Relaxed structures from a DFT study of SiHCl3 adsorbed on Si-terminated NiSi2(111)

They can include metastable forms and reference structures, such as a clean host or a free molecule. Learned potentials proposed many of the starting structures, and made any amorphous part.

A slab (Cl3HNi36Si73), relaxed in rev-vdW-DF2 with the first 54 atoms held:
113
Lattice="11.5344 0 0 -5.7672 9.9891 0 0 0 30" pbc="T T F"
Si 0 2.22 6
Si 3.845 2.22 6
Si 7.69 2.22 6
Si -1.922 5.55 6
Si 1.922 5.55 6
Si 5.767 5.55 6
Si -3.845 8.879 6
Si 0 8.879 6
Si 3.845 8.879 6
Ni 1.922 1.11 6.785
Ni 5.767 1.11 6.785
Ni 9.612 1.11 6.785
Ni 0 4.44 6.785
Ni 3.845 4.44 6.785
Ni 7.69 4.44 6.785
Ni -1.922 7.769 6.785
Ni 1.922 7.769 6.785
Ni 5.767 7.769 6.785
Si 0 0 7.57
Si 3.845 0 7.57
Si 7.69 0 7.57
Si -1.922 3.33 7.57
Si 1.922 3.33 7.57
Si 5.767 3.33 7.57
Si -3.845 6.659 7.57
Si 0 6.659 7.57
Si 3.845 6.659 7.57
Si 1.922 1.11 9.139
Si 5.767 1.11 9.139
Si 9.612 1.11 9.139
Si 0 4.44 9.139
Si 3.845 4.44 9.139
Si 7.69 4.44 9.139
Si -1.922 7.769 9.139
Si 1.922 7.769 9.139
Si 5.767 7.769 9.139
Ni 0 0 9.924
Ni 3.845 0 9.924
Ni 7.69 0 9.924
Ni -1.922 3.33 9.924
Ni 1.922 3.33 9.924
Ni 5.767 3.33 9.924
Ni -3.845 6.659 9.924
Ni 0 6.659 9.924
Ni 3.845 6.659 9.924
Si 0 2.22 10.709
Si 3.845 2.22 10.709
Si 7.69 2.22 10.709
Si -1.922 5.55 10.709
Si 1.922 5.55 10.709
Si 5.767 5.55 10.709
Si -3.845 8.879 10.709
Si 0 8.879 10.709
Si 3.845 8.879 10.709
Si -1.887 3.31 12.271
Si 1.955 3.31 12.271
Si 5.801 3.31 12.272
Si -3.811 6.641 12.271
Si 0.034 6.64 12.27
Si 3.878 6.641 12.271
Si -5.733 9.969 12.272
Si -1.889 9.969 12.271
Si 1.957 9.969 12.271
Ni 0.037 2.198 13.067
Ni 3.88 2.198 13.062
Ni 7.728 2.198 13.062
Ni -1.885 5.529 13.063
Ni 1.958 5.529 13.063
Ni 5.804 5.53 13.062
Ni -3.808 8.858 13.067
Ni 0.037 8.857 13.063
Ni 3.882 8.858 13.067
Si 5.806 1.087 13.847
Si 3.883 4.418 13.846
Si 7.729 4.417 13.847
Si 1.961 1.087 13.854
Si 9.651 1.087 13.854
Si 0.039 4.418 13.852
Si -1.883 7.746 13.852
Si 1.961 7.747 13.852
Si 5.806 7.747 13.855
Si 0.055 2.188 15.448
Si 3.897 2.187 15.441
Si 7.747 2.187 15.441
Si -1.866 5.519 15.442
Si 1.976 5.519 15.441
Si 5.822 5.521 15.441
Si -3.79 8.848 15.448
Si 0.055 8.846 15.442
Si 3.9 8.847 15.448
Ni 5.822 1.076 16.149
Ni 3.898 4.409 16.149
Ni 7.746 4.409 16.149
Ni 1.978 1.078 16.163
Ni 9.667 1.078 16.163
Ni 0.055 4.408 16.16
Ni -1.867 7.737 16.16
Ni 1.977 7.737 16.16
Ni 5.822 7.737 16.163
Si -1.869 3.301 16.886
Si 1.979 3.301 16.886
Si 5.822 3.298 16.863
Si -3.789 6.625 16.886
Si 0.055 6.628 16.884
Si 3.898 6.625 16.886
Si -5.712 9.957 16.889
Si -1.864 9.958 16.886
Si 1.974 9.958 16.886
Cl 4.137 2.334 20.153
Cl 7.483 2.339 20.161
Cl 5.806 5.233 20.162
Si 5.807 3.301 20.836
H 5.804 3.298 22.311

A slab (Cl3HNi36Si73), relaxed in rev-vdW-DF2 with the first 54 atoms held:
113
Lattice="11.5344 0 0 -5.7672 9.9891 0 0 0 30" pbc="T T F"
Si 0 2.22 6
Si 3.845 2.22 6
Si 7.69 2.22 6
Si -1.922 5.55 6
Si 1.922 5.55 6
Si 5.767 5.55 6
Si -3.845 8.879 6
Si 0 8.879 6
Si 3.845 8.879 6
Ni 1.922 1.11 6.785
Ni 5.767 1.11 6.785
Ni 9.612 1.11 6.785
Ni 0 4.44 6.785
Ni 3.845 4.44 6.785
Ni 7.69 4.44 6.785
Ni -1.922 7.769 6.785
Ni 1.922 7.769 6.785
Ni 5.767 7.769 6.785
Si 0 0 7.57
Si 3.845 0 7.57
Si 7.69 0 7.57
Si -1.922 3.33 7.57
Si 1.922 3.33 7.57
Si 5.767 3.33 7.57
Si -3.845 6.659 7.57
Si 0 6.659 7.57
Si 3.845 6.659 7.57
Si 1.922 1.11 9.139
Si 5.767 1.11 9.139
Si 9.612 1.11 9.139
Si 0 4.44 9.139
Si 3.845 4.44 9.139
Si 7.69 4.44 9.139
Si -1.922 7.769 9.139
Si 1.922 7.769 9.139
Si 5.767 7.769 9.139
Ni 0 0 9.924
Ni 3.845 0 9.924
Ni 7.69 0 9.924
Ni -1.922 3.33 9.924
Ni 1.922 3.33 9.924
Ni 5.767 3.33 9.924
Ni -3.845 6.659 9.924
Ni 0 6.659 9.924
Ni 3.845 6.659 9.924
Si 0 2.22 10.709
Si 3.845 2.22 10.709
Si 7.69 2.22 10.709
Si -1.922 5.55 10.709
Si 1.922 5.55 10.709
Si 5.767 5.55 10.709
Si -3.845 8.879 10.709
Si 0 8.879 10.709
Si 3.845 8.879 10.709
Si -1.889 3.31 12.272
Si 1.957 3.31 12.272
Si 5.801 3.31 12.271
Si -3.811 6.64 12.271
Si 0.034 6.64 12.272
Si 3.879 6.64 12.271
Si -5.733 9.969 12.271
Si -1.888 9.969 12.271
Si 1.957 9.969 12.271
Ni 0.037 2.197 13.062
Ni 3.882 2.198 13.064
Ni 7.726 2.198 13.064
Ni -1.887 5.529 13.063
Ni 1.96 5.529 13.062
Ni 5.804 5.528 13.066
Ni -3.808 8.858 13.066
Ni 0.037 8.859 13.064
Ni 3.882 8.858 13.066
Si 0.039 4.417 13.847
Si 1.962 1.087 13.851
Si 5.807 1.087 13.852
Si 9.651 1.087 13.851
Si 3.884 4.417 13.851
Si 7.729 4.417 13.852
Si -1.883 7.747 13.852
Si 1.962 7.747 13.851
Si 5.807 7.747 13.853
Si 0.055 2.186 15.442
Si 3.902 2.187 15.443
Si 7.744 2.187 15.443
Si -1.869 5.519 15.442
Si 1.98 5.519 15.442
Si 5.823 5.518 15.445
Si -3.79 8.847 15.445
Si 0.055 8.849 15.443
Si 3.901 8.847 15.445
Ni 0.056 4.407 16.149
Ni 1.978 1.077 16.158
Ni 5.823 1.078 16.16
Ni 9.667 1.078 16.158
Ni 3.901 4.407 16.158
Ni 7.745 4.407 16.158
Ni -1.867 7.737 16.158
Ni 1.978 7.737 16.158
Ni 5.823 7.737 16.16
Si -1.867 3.298 16.877
Si 1.978 3.298 16.876
Si 5.823 3.298 16.887
Si -3.789 6.627 16.887
Si 0.055 6.627 16.877
Si 3.9 6.627 16.887
Si -5.712 9.958 16.887
Si -1.867 9.957 16.887
Si 1.978 9.957 16.887
Cl 0.063 2.471 20.108
Cl -1.61 5.368 20.113
Cl 1.736 5.369 20.109
Si 0.064 4.402 20.787
H 0.066 4.401 22.262

A slab (Cl3HNi36Si73), relaxed in rev-vdW-DF2 with the first 54 atoms held:
113
Lattice="11.5344 0 0 -5.7672 9.9891 0 0 0 30" pbc="T T F"
Si 0 2.22 6
Si 3.845 2.22 6
Si 7.69 2.22 6
Si -1.922 5.55 6
Si 1.922 5.55 6
Si 5.767 5.55 6
Si -3.845 8.879 6
Si 0 8.879 6
Si 3.845 8.879 6
Ni 1.922 1.11 6.785
Ni 5.767 1.11 6.785
Ni 9.612 1.11 6.785
Ni 0 4.44 6.785
Ni 3.845 4.44 6.785
Ni 7.69 4.44 6.785
Ni -1.922 7.769 6.785
Ni 1.922 7.769 6.785
Ni 5.767 7.769 6.785
Si 0 0 7.57
Si 3.845 0 7.57
Si 7.69 0 7.57
Si -1.922 3.33 7.57
Si 1.922 3.33 7.57
Si 5.767 3.33 7.57
Si -3.845 6.659 7.57
Si 0 6.659 7.57
Si 3.845 6.659 7.57
Si 1.922 1.11 9.139
Si 5.767 1.11 9.139
Si 9.612 1.11 9.139
Si 0 4.44 9.139
Si 3.845 4.44 9.139
Si 7.69 4.44 9.139
Si -1.922 7.769 9.139
Si 1.922 7.769 9.139
Si 5.767 7.769 9.139
Ni 0 0 9.924
Ni 3.845 0 9.924
Ni 7.69 0 9.924
Ni -1.922 3.33 9.924
Ni 1.922 3.33 9.924
Ni 5.767 3.33 9.924
Ni -3.845 6.659 9.924
Ni 0 6.659 9.924
Ni 3.845 6.659 9.924
Si 0 2.22 10.709
Si 3.845 2.22 10.709
Si 7.69 2.22 10.709
Si -1.922 5.55 10.709
Si 1.922 5.55 10.709
Si 5.767 5.55 10.709
Si -3.845 8.879 10.709
Si 0 8.879 10.709
Si 3.845 8.879 10.709
Si -1.889 3.309 12.271
Si 1.958 3.309 12.271
Si 5.802 3.31 12.272
Si -3.811 6.639 12.271
Si 0.034 6.639 12.272
Si 3.88 6.639 12.271
Si -5.733 9.969 12.27
Si -1.888 9.97 12.271
Si 1.957 9.97 12.271
Ni 0.037 2.197 13.063
Ni 3.882 2.198 13.067
Ni 7.727 2.198 13.067
Ni -1.887 5.527 13.062
Ni 1.961 5.527 13.062
Ni 5.804 5.528 13.067
Ni -3.809 8.858 13.063
Ni 0.037 8.859 13.062
Ni 3.883 8.858 13.063
Si 0.04 4.416 13.846
Si -1.883 7.747 13.847
Si 1.962 7.747 13.846
Si 1.962 1.087 13.852
Si 5.807 1.087 13.855
Si 9.652 1.087 13.852
Si 3.885 4.417 13.854
Si 7.729 4.417 13.855
Si 5.807 7.747 13.852
Si 0.056 2.186 15.441
Si 3.901 2.187 15.448
Si 7.745 2.187 15.448
Si -1.869 5.516 15.441
Si 1.981 5.516 15.441
Si 5.823 5.517 15.448
Si -3.79 8.848 15.442
Si 0.056 8.85 15.441
Si 3.902 8.848 15.441
Ni 0.056 4.405 16.148
Ni -1.868 7.738 16.149
Ni 1.98 7.738 16.148
Ni 1.978 1.077 16.16
Ni 5.823 1.077 16.163
Ni 9.669 1.077 16.16
Ni 3.901 4.407 16.163
Ni 7.746 4.407 16.163
Ni 5.823 7.737 16.16
Si -1.863 3.297 16.885
Si 1.975 3.297 16.885
Si 5.823 3.297 16.889
Si -3.787 6.63 16.886
Si 0.056 6.627 16.862
Si 3.899 6.63 16.885
Si -5.711 9.957 16.884
Si -1.868 9.954 16.886
Si 1.98 9.954 16.885
Cl 1.774 5.629 20.132
Cl -1.572 5.629 20.16
Cl 0.099 8.525 20.163
Si 0.106 6.59 20.829
H 0.119 6.58 22.304

A slab (Cl3HNi36Si73), relaxed in rev-vdW-DF2 with the first 54 atoms held:
113
Lattice="11.5344 0 0 -5.7672 9.9891 0 0 0 30" pbc="T T F"
Si 0 2.22 6
Si 3.845 2.22 6
Si 7.69 2.22 6
Si -1.922 5.55 6
Si 1.922 5.55 6
Si 5.767 5.55 6
Si -3.845 8.879 6
Si 0 8.879 6
Si 3.845 8.879 6
Ni 1.922 1.11 6.785
Ni 5.767 1.11 6.785
Ni 9.612 1.11 6.785
Ni 0 4.44 6.785
Ni 3.845 4.44 6.785
Ni 7.69 4.44 6.785
Ni -1.922 7.769 6.785
Ni 1.922 7.769 6.785
Ni 5.767 7.769 6.785
Si 0 0 7.57
Si 3.845 0 7.57
Si 7.69 0 7.57
Si -1.922 3.33 7.57
Si 1.922 3.33 7.57
Si 5.767 3.33 7.57
Si -3.845 6.659 7.57
Si 0 6.659 7.57
Si 3.845 6.659 7.57
Si 1.922 1.11 9.139
Si 5.767 1.11 9.139
Si 9.612 1.11 9.139
Si 0 4.44 9.139
Si 3.845 4.44 9.139
Si 7.69 4.44 9.139
Si -1.922 7.769 9.139
Si 1.922 7.769 9.139
Si 5.767 7.769 9.139
Ni 0 0 9.924
Ni 3.845 0 9.924
Ni 7.69 0 9.924
Ni -1.922 3.33 9.924
Ni 1.922 3.33 9.924
Ni 5.767 3.33 9.924
Ni -3.845 6.659 9.924
Ni 0 6.659 9.924
Ni 3.845 6.659 9.924
Si 0 2.22 10.709
Si 3.845 2.22 10.709
Si 7.69 2.22 10.709
Si -1.922 5.55 10.709
Si 1.922 5.55 10.709
Si 5.767 5.55 10.709
Si -3.845 8.879 10.709
Si 0 8.879 10.709
Si 3.845 8.879 10.709
Si -1.888 3.31 12.271
Si 1.956 3.31 12.271
Si 5.801 3.31 12.271
Si -3.811 6.64 12.272
Si 0.034 6.64 12.272
Si 3.879 6.64 12.271
Si -5.734 9.97 12.271
Si -1.889 9.97 12.272
Si 1.957 9.97 12.271
Ni 0.036 2.199 13.066
Ni 3.881 2.2 13.064
Ni 7.727 2.199 13.066
Ni -1.886 5.527 13.063
Ni 1.96 5.528 13.064
Ni 5.803 5.528 13.064
Ni -3.809 8.859 13.063
Ni 0.038 8.859 13.063
Ni 3.881 8.858 13.066
Si -1.884 7.747 13.847
Si 1.961 1.088 13.851
Si 5.806 1.088 13.851
Si 9.651 1.088 13.853
Si 0.039 4.417 13.851
Si 3.884 4.417 13.853
Si 7.728 4.417 13.852
Si 1.961 7.747 13.851
Si 5.806 7.747 13.852
Si 0.054 2.188 15.445
Si 3.9 2.19 15.443
Si 7.745 2.188 15.445
Si -1.867 5.516 15.442
Si 1.979 5.517 15.443
Si 5.821 5.518 15.443
Si -3.792 8.849 15.442
Si 0.057 8.849 15.442
Si 3.9 8.848 15.445
Ni -1.867 7.738 16.15
Ni 1.977 1.079 16.158
Ni 5.822 1.079 16.158
Ni 9.667 1.079 16.16
Ni 0.055 4.408 16.158
Ni 3.9 4.408 16.16
Ni 7.744 4.408 16.158
Ni 1.978 7.738 16.158
Ni 5.822 7.738 16.158
Si -1.868 3.299 16.887
Si 1.977 3.298 16.887
Si 5.823 3.298 16.887
Si -3.79 6.628 16.877
Si 0.055 6.628 16.877
Si 3.9 6.629 16.887
Si -5.712 9.958 16.887
Si -1.868 9.958 16.876
Si 1.977 9.958 16.886
Cl -1.874 5.823 20.125
Cl -3.544 8.721 20.105
Cl -0.198 8.718 20.109
Si -1.873 7.758 20.79
H -1.875 7.767 22.265
